Relaxed structures: Pnma YF3(101) on P63mc CdSe(11-20)

1 cell of YF3(101) on 1 of CdSe(11-20), with [010] along [0001]; the film is strained by +3.1% and −2.7% in the plane and +0.2% along its normal. The learned potential PET-MAD placed the film on the substrate, for up to three pairs of terminations. DFT then relaxed up to 6 Å on each side of the interface, with the rest of the substrate held and the rest of the film rigid, and the same atoms of each slab alone.

The interface (22 Cd, 72 F, 22 Se and 24 Y atoms), relaxed in r2SCAN+rVV10:
140
Lattice="7.0487 0 0 0 7.4971 0 0 0 60.48" pbc="T T F"
Se 0.739 2.359 7.611
Se 4.264 5.131 7.612
Cd 3.142 2.926 8.308
Cd 6.669 4.565 8.306
Cd 7.027 1.241 9.853
Se 4.348 1.275 9.948
Se 0.823 6.218 9.946
Cd 3.5 6.252 9.852
Se 0.837 2.482 12.061
Cd 3.493 2.511 12.127
Se 4.361 5.013 12.062
Cd 7.017 4.984 12.128
Se 4.394 1.25 14.248
Cd 7.047 1.25 14.248
Se 0.87 6.248 14.248
Cd 3.523 6.248 14.248
Se 0.87 2.499 16.412
Cd 3.523 2.499 16.412
Se 4.394 4.998 16.412
Cd 7.047 4.998 16.412
Se 4.394 1.25 18.576
Cd 7.047 1.25 18.576
Se 0.87 6.248 18.576
Cd 3.523 6.248 18.576
Se 0.87 2.499 20.741
Cd 3.523 2.499 20.741
Se 4.394 4.998 20.741
Cd 7.047 4.998 20.741
Se 4.394 1.25 22.905
Cd 7.047 1.25 22.905
Se 0.87 6.248 22.905
Cd 3.523 6.248 22.905
Cd 3.491 2.524 25.014
Se 4.42 4.989 25.007
Se 0.848 2.449 25.147
Cd 0.028 4.982 25.078
Se 4.434 1.268 27.14
Cd 3.481 6.33 27.07
Se 0.857 6.18 27.297
Cd 0.038 1.214 27.398
Cd 3.219 2.827 28.837
Cd 6.903 4.54 29.142
Se 4.382 5.084 29.158
Se 0.861 2.233 29.702
F 4.442 2.652 30.9
F 6.629 5.135 31.574
F 4.455 6.783 31.559
F 2.268 5.057 31.696
Y 4.427 4.7 32.236
Y 4.48 1.167 32.429
F 2.228 0.527 32.596
F 6.703 0.526 32.61
F 3.075 2.877 33.042
F 5.881 2.905 32.995
Y 0.937 6.101 33.066
Y 0.948 2.106 33.627
F 5.751 5.84 33.845
F 3.188 5.876 33.879
F 0.946 4.244 34.257
F 4.481 0.722 34.551
F 0.944 0.067 34.865
F 4.468 3.966 35.206
F 2.237 2.352 35.471
F 6.697 2.357 35.462
Y 4.473 6.076 35.763
Y 4.471 2.096 36.328
F 2.243 5.514 36.31
F 6.699 5.516 36.302
F 3.151 0.273 36.677
F 5.795 0.275 36.679
Y 0.947 3.723 36.754
Y 0.948 7.184 37.199
F 3.165 3.459 37.541
F 5.778 3.461 37.541
F 0.949 1.821 37.932
F 4.471 5.764 38.083
F 0.949 5.155 38.536
F 4.471 1.601 38.689
F 2.253 7.455 39.081
F 6.689 7.46 39.079
Y 4.472 3.736 39.418
F 2.256 3.141 39.928
F 6.688 3.141 39.93
Y 4.472 7.207 39.864
F 3.163 5.402 40.285
F 5.781 5.402 40.284
Y 0.948 1.335 40.35
Y 0.948 4.808 40.795
F 3.165 1.083 41.136
F 5.778 1.085 41.136
F 0.949 6.941 41.528
F 4.471 3.387 41.678
F 0.949 2.779 42.131
F 4.471 6.722 42.285
F 2.253 5.079 42.676
F 6.689 5.083 42.674
Y 4.472 1.359 43.013
F 2.256 0.764 43.523
F 6.688 0.764 43.526
Y 4.472 4.831 43.459
F 3.163 3.026 43.881
F 5.781 3.026 43.88
Y 0.948 6.455 43.945
Y 0.948 2.431 44.39
F 3.165 6.203 44.731
F 5.778 6.205 44.731
F 0.949 4.565 45.123
F 4.471 1.01 45.273
F 0.949 0.402 45.726
F 4.471 4.345 45.88
F 2.253 2.702 46.271
F 6.689 2.706 46.269
Y 4.472 6.48 46.608
Y 4.472 2.454 47.054
F 2.256 5.885 47.118
F 6.688 5.885 47.121
F 3.176 0.647 47.493
F 5.77 0.648 47.491
Y 0.947 4.069 47.516
Y 0.948 0.078 48.033
F 3.184 3.846 48.309
F 5.761 3.846 48.309
F 0.948 2.196 48.663
F 4.471 6.128 48.977
F 0.952 5.457 49.313
F 4.474 1.975 49.535
F 2.237 0.285 49.91
F 6.709 0.287 49.91
Y 4.472 4.14 50.146
F 2.351 3.405 50.722
F 6.593 3.404 50.725
Y 4.472 0.139 50.791
F 3.205 5.683 51.323
F 5.741 5.685 51.32
Y 0.948 1.564 51.413
Y 0.948 5.077 51.489
F 3.082 1.205 52.088
F 5.864 1.206 52.086
F 0.952 7.028 52.373
F 0.948 3.384 52.847

The strained slab of Pnma YF3(101) alone (72 F and 24 Y atoms), relaxed in r2SCAN+rVV10:
96
Lattice="7.0487 0 0 0 7.4971 0 0 0 35.84" pbc="T T F"
F 4.48 2.823 7.014
F 4.48 6.653 7.49
F 2.356 4.98 7.76
F 6.604 4.98 7.76
Y 4.48 1.116 8.34
Y 4.48 4.624 8.436
F 2.225 0.496 8.518
F 6.736 0.495 8.518
Y 0.956 6.048 9.04
F 3.073 2.778 9.115
F 5.888 2.777 9.114
Y 0.956 2.046 9.693
F 3.191 5.909 9.929
F 5.77 5.909 9.929
F 0.957 4.213 10.294
F 4.48 0.743 10.51
F 0.956 0.054 10.854
F 4.48 3.99 11.161
F 2.243 2.342 11.524
F 6.718 2.342 11.525
Y 4.48 6.109 11.798
Y 4.48 2.115 12.312
F 2.254 5.532 12.341
F 6.707 5.532 12.341
F 3.166 0.293 12.688
F 5.795 0.293 12.687
Y 0.956 3.739 12.78
Y 0.956 7.198 13.217
F 3.173 3.473 13.559
F 5.787 3.475 13.559
F 0.957 1.835 13.95
F 4.479 5.778 14.101
F 0.958 5.169 14.554
F 4.479 1.615 14.707
F 2.262 7.469 15.098
F 6.698 7.473 15.097
Y 4.481 3.75 15.436
F 2.264 3.155 15.946
F 6.696 3.155 15.948
Y 4.48 7.221 15.881
F 3.172 5.417 16.303
F 5.789 5.416 16.302
Y 0.956 1.349 16.368
Y 0.956 4.822 16.812
F 3.173 1.097 17.154
F 5.787 1.099 17.154
F 0.957 6.955 17.545
F 4.479 3.401 17.696
F 0.958 2.793 18.149
F 4.479 6.736 18.302
F 2.262 5.093 18.694
F 6.698 5.097 18.692
Y 4.481 1.373 19.031
F 2.264 0.778 19.541
F 6.696 0.778 19.543
Y 4.48 4.845 19.477
F 3.172 3.04 19.898
F 5.789 3.039 19.897
Y 0.956 6.469 19.963
Y 0.956 2.445 20.408
F 3.173 6.217 20.749
F 5.787 6.219 20.749
F 0.957 4.579 21.141
F 4.479 1.024 21.291
F 0.958 0.416 21.744
F 4.479 4.359 21.898
F 2.262 2.716 22.289
F 6.698 2.72 22.287
Y 4.481 6.494 22.626
Y 4.48 2.468 23.072
F 2.264 5.899 23.136
F 6.696 5.899 23.139
F 3.185 0.661 23.511
F 5.778 0.662 23.509
Y 0.956 4.083 23.534
Y 0.956 0.092 24.051
F 3.192 3.86 24.327
F 5.769 3.86 24.327
F 0.957 2.21 24.681
F 4.48 6.142 24.995
F 0.96 5.471 25.331
F 4.482 1.989 25.553
F 2.246 0.299 25.928
F 6.717 0.301 25.927
Y 4.481 4.154 26.164
F 2.359 3.419 26.74
F 6.601 3.418 26.743
Y 4.48 0.153 26.809
F 3.213 5.697 27.341
F 5.75 5.699 27.338
Y 0.957 1.578 27.431
Y 0.956 5.091 27.506
F 3.091 1.219 28.105
F 5.872 1.22 28.104
F 0.96 7.042 28.39
F 0.956 3.397 28.864
